Relaxed structures from a DFT study of the fcc Cu(111) / bcc Mo(110) junction

They can include metastable forms and reference structures, such as a clean host or a free molecule. Learned potentials proposed many of the starting structures, and made any amorphous part.

The stack (Cu50Mo40), relaxed in r2SCAN under constraints:
90
Lattice="4.4176 0 0 0 12.6225 0 0 0 33" pbc="T T F"
Cu 1.535 0 6.5
Cu 3.743 1.262 6.5
Cu 1.535 2.524 6.5
Cu 3.743 3.787 6.5
Cu 1.535 5.049 6.5
Cu 3.743 6.311 6.5
Cu 1.535 7.573 6.5
Cu 3.743 8.836 6.5
Cu 1.535 10.098 6.5
Cu 3.743 11.36 6.5
Cu 2.995 0 8.559
Cu 0.786 1.262 8.559
Cu 2.995 2.524 8.559
Cu 0.786 3.787 8.559
Cu 2.995 5.049 8.559
Cu 0.786 6.311 8.559
Cu 2.995 7.573 8.559
Cu 0.786 8.836 8.559
Cu 2.995 10.098 8.559
Cu 0.786 11.36 8.559
Cu 2.255 1.265 10.622
Cu 0.05 2.521 10.615
Cu 2.246 3.79 10.612
Cu 0.034 5.059 10.591
Cu 2.216 6.323 10.598
Cu 0.011 7.594 10.589
Cu 2.232 8.846 10.618
Cu 0.045 10.101 10.629
Cu 2.26 11.352 10.629
Cu 0.053 12.612 10.615
Cu 3.744 3.795 12.638
Cu 3.649 6.341 12.611
Cu 3.753 1.242 12.675
Cu 1.553 2.533 12.704
Cu 1.492 5.062 12.658
Cu 1.409 7.623 12.655
Cu 3.651 8.874 12.691
Cu 3.731 11.354 12.701
Cu 1.544 12.607 12.681
Cu 1.472 10.101 12.763
Cu 0.952 1.219 14.74
Cu 0.703 6.281 14.661
Cu 0.862 3.814 14.788
Cu 2.854 10.267 14.834
Cu 0.727 11.458 14.83
Cu 3.048 12.603 14.781
Mo 3.019 5.007 14.912
Mo 2.845 7.562 14.878
Mo 3.195 2.487 14.969
Mo 0.553 8.89 15.125
Mo 1.79 2.55 16.992
Mo 1.925 5.764 17.024
Mo 2.123 8.905 17.034
Cu 4.192 10.647 17.022
Cu 1.929 11.952 17.007
Mo 4.055 1.004 17.102
Cu 4.077 4.122 17.145
Cu 4.221 7.186 17.096
Mo 1.841 0.957 19.237
Mo 4.028 2.518 19.224
Mo 1.835 4.128 19.161
Mo 1.846 7.284 19.162
Mo 4.067 8.919 19.166
Mo 1.842 10.452 19.196
Mo 4.053 12.054 19.203
Mo 4.035 5.716 19.266
Mo 4.048 0.97 21.446
Mo 1.837 2.553 21.441
Mo 4.049 4.13 21.426
Mo 4.052 7.291 21.419
Mo 1.844 8.86 21.412
Mo 4.049 10.442 21.42
Mo 1.84 12.005 21.419
Mo 1.842 5.707 21.453
Mo 1.841 0.972 23.665
Mo 4.05 2.549 23.665
Mo 1.841 4.127 23.665
Mo 4.05 5.705 23.665
Mo 1.841 7.283 23.665
Mo 4.05 8.861 23.665
Mo 1.841 10.439 23.665
Mo 4.05 12.016 23.665
Mo 4.05 0.972 25.901
Mo 1.841 2.549 25.901
Mo 4.05 4.127 25.901
Mo 1.841 5.705 25.901
Mo 4.05 7.283 25.901
Mo 1.841 8.861 25.901
Mo 4.05 10.439 25.901
Mo 1.841 12.016 25.901

The stack (Cu50Mo40), relaxed in r2SCAN under constraints:
90
Lattice="4.4176 0 0 0 12.6225 0 0 0 33" pbc="T T F"
Cu 1.535 0 6.5
Cu 3.743 1.262 6.5
Cu 1.535 2.524 6.5
Cu 3.743 3.787 6.5
Cu 1.535 5.049 6.5
Cu 3.743 6.311 6.5
Cu 1.535 7.573 6.5
Cu 3.743 8.836 6.5
Cu 1.535 10.098 6.5
Cu 3.743 11.36 6.5
Cu 2.995 0 8.559
Cu 0.786 1.262 8.559
Cu 2.995 2.524 8.559
Cu 0.786 3.787 8.559
Cu 2.995 5.049 8.559
Cu 0.786 6.311 8.559
Cu 2.995 7.573 8.559
Cu 0.786 8.836 8.559
Cu 2.995 10.098 8.559
Cu 0.786 11.36 8.559
Cu 2.254 1.261 10.618
Cu 0.065 2.529 10.621
Cu 2.274 3.791 10.623
Cu 0.055 5.047 10.645
Cu 2.261 6.306 10.62
Cu 0.036 7.568 10.611
Cu 2.221 8.833 10.594
Cu 0.011 10.098 10.586
Cu 2.228 11.357 10.607
Cu 0.033 12.619 10.595
Cu 3.645 8.834 12.63
Cu 3.732 1.263 12.659
Cu 1.573 2.532 12.686
Cu 3.78 3.775 12.725
Cu 1.581 5.035 12.716
Cu 3.735 6.319 12.708
Cu 1.499 7.568 12.669
Cu 1.406 10.103 12.651
Cu 3.663 11.368 12.655
Cu 1.472 12.612 12.665
Cu 0.772 1.372 14.711
Cu 3.098 2.554 14.816
Cu 0.949 3.732 14.841
Cu 0.884 6.244 14.756
Cu 2.934 7.472 14.791
Mo 2.809 10.11 14.849
Cu 0.629 11.452 14.795
Mo 2.869 0.072 14.934
Mo 0.624 8.771 14.909
Mo 3.194 5.031 15.066
Mo 4.374 0.388 17.018
Cu 2.04 2.032 17.013
Cu 4.185 3.458 17.048
Mo 1.957 5.184 17.022
Cu 4.271 6.914 16.989
Cu 2.197 8.344 17.08
Mo 0.054 9.965 17.116
Mo 2.179 11.472 17.116
Mo 2.156 0.452 19.246
Mo 4.346 1.999 19.189
Mo 2.124 3.597 19.155
Mo 4.304 5.17 19.181
Mo 2.148 6.731 19.174
Mo 4.369 8.336 19.207
Mo 2.167 9.91 19.271
Mo 4.358 11.501 19.273
Mo 2.137 2.032 21.436
Mo 4.349 3.596 21.419
Mo 2.137 5.171 21.417
Mo 4.355 6.74 21.424
Mo 2.145 8.307 21.441
Mo 4.354 0.442 21.45
Mo 4.363 9.902 21.461
Mo 2.148 11.485 21.475
Mo 2.147 0.438 23.675
Mo 4.356 2.016 23.675
Mo 2.147 3.594 23.675
Mo 4.356 5.172 23.675
Mo 2.147 6.75 23.675
Mo 4.356 8.327 23.675
Mo 2.147 9.905 23.675
Mo 4.356 11.483 23.675
Mo 4.356 0.438 25.912
Mo 2.147 2.016 25.912
Mo 4.356 3.594 25.912
Mo 2.147 5.172 25.912
Mo 4.356 6.75 25.912
Mo 2.147 8.327 25.912
Mo 4.356 9.905 25.912
Mo 2.147 11.483 25.912

The stack (Cu50Mo40), relaxed in r2SCAN under constraints:
90
Lattice="4.4176 0 0 0 12.6225 0 0 0 33" pbc="T T F"
Cu 1.535 0 6.5
Cu 3.743 1.262 6.5
Cu 1.535 2.524 6.5
Cu 3.743 3.787 6.5
Cu 1.535 5.049 6.5
Cu 3.743 6.311 6.5
Cu 1.535 7.573 6.5
Cu 3.743 8.836 6.5
Cu 1.535 10.098 6.5
Cu 3.743 11.36 6.5
Cu 2.995 0 8.559
Cu 0.786 1.262 8.559
Cu 2.995 2.524 8.559
Cu 0.786 3.787 8.559
Cu 2.995 5.049 8.559
Cu 0.786 6.311 8.559
Cu 2.995 7.573 8.559
Cu 0.786 8.836 8.559
Cu 2.995 10.098 8.559
Cu 0.786 11.36 8.559
Cu 2.24 1.259 10.615
Cu 0.056 2.525 10.622
Cu 2.266 3.776 10.632
Cu 0.059 5.043 10.62
Cu 2.243 6.303 10.619
Cu 0.019 7.572 10.597
Cu 2.228 8.833 10.606
Cu 0.027 10.091 10.602
Cu 2.24 11.355 10.608
Cu 0.033 12.619 10.597
Cu 3.702 1.26 12.645
Cu 1.54 2.53 12.728
Cu 3.763 3.784 12.712
Cu 1.544 5.019 12.704
Cu 3.701 6.307 12.665
Cu 1.453 7.567 12.657
Cu 3.666 8.836 12.667
Cu 1.447 10.093 12.668
Cu 3.691 11.368 12.658
Cu 1.48 12.599 12.665
Cu 0.751 1.228 14.694
Cu 0.771 6.191 14.702
Cu 2.849 10.199 14.682
Cu 3.066 5.02 14.791
Cu 0.67 11.381 14.818
Mo 2.909 0.081 14.892
Cu 0.855 3.794 14.911
Mo 2.899 7.577 14.92
Mo 3.069 2.471 15.044
Mo 0.667 8.846 14.995
Mo 3.993 9.954 17.044
Cu 1.794 11.568 17.048
Cu 4.022 0.422 17.117
Mo 1.722 2.042 17.057
Mo 1.782 5.317 17.065
Mo 3.996 6.711 17.069
Cu 3.979 3.704 17.181
Cu 1.807 8.344 17.259
Mo 1.768 0.502 19.198
Mo 1.763 3.649 19.169
Mo 3.98 8.371 19.196
Mo 3.981 11.496 19.206
Mo 3.944 2.048 19.268
Mo 3.979 5.236 19.302
Mo 1.784 6.753 19.292
Mo 1.753 9.986 19.275
Mo 3.978 0.48 21.447
Mo 1.765 2.066 21.463
Mo 3.98 3.634 21.453
Mo 1.768 5.213 21.495
Mo 3.98 6.807 21.491
Mo 1.769 8.385 21.465
Mo 3.976 9.959 21.475
Mo 1.768 11.545 21.459
Mo 1.771 0.488 23.704
Mo 3.98 2.065 23.704
Mo 1.771 3.643 23.704
Mo 3.98 5.221 23.704
Mo 1.771 6.799 23.704
Mo 3.98 8.377 23.704
Mo 1.771 9.954 23.704
Mo 3.98 11.532 23.704
Mo 3.98 0.488 25.94
Mo 1.771 2.065 25.94
Mo 3.98 3.643 25.94
Mo 1.771 5.221 25.94
Mo 3.98 6.799 25.94
Mo 1.771 8.377 25.94
Mo 3.98 9.954 25.94
Mo 1.771 11.532 25.94

One of the parted halves (Mo40), relaxed in r2SCAN with the first 16 atoms held:
40
Lattice="4.4176 0 0 0 12.6225 0 0 0 33" pbc="T T F"
Mo 1.841 0.972 23.665
Mo 4.05 2.549 23.665
Mo 1.841 4.127 23.665
Mo 4.05 5.705 23.665
Mo 1.841 7.283 23.665
Mo 4.05 8.861 23.665
Mo 1.841 10.439 23.665
Mo 4.05 12.016 23.665
Mo 4.05 0.972 25.901
Mo 1.841 2.549 25.901
Mo 4.05 4.127 25.901
Mo 1.841 5.705 25.901
Mo 4.05 7.283 25.901
Mo 1.841 8.861 25.901
Mo 4.05 10.439 25.901
Mo 1.841 12.016 25.901
Mo 4.05 0.972 17.05
Mo 1.841 2.548 17.049
Mo 4.05 7.283 17.05
Mo 1.841 8.861 17.05
Mo 4.05 4.127 17.05
Mo 1.842 5.704 17.051
Mo 4.05 10.44 17.05
Mo 1.841 12.016 17.051
Mo 1.842 0.971 19.18
Mo 4.05 2.55 19.18
Mo 1.841 4.127 19.18
Mo 4.05 5.705 19.18
Mo 1.841 7.283 19.18
Mo 4.05 8.86 19.18
Mo 1.841 10.438 19.18
Mo 4.05 12.016 19.18
Mo 4.05 0.972 21.427
Mo 1.841 2.549 21.427
Mo 4.05 4.128 21.427
Mo 1.841 5.704 21.427
Mo 4.05 7.284 21.427
Mo 1.841 8.86 21.427
Mo 4.05 10.439 21.427
Mo 1.841 12.016 21.427
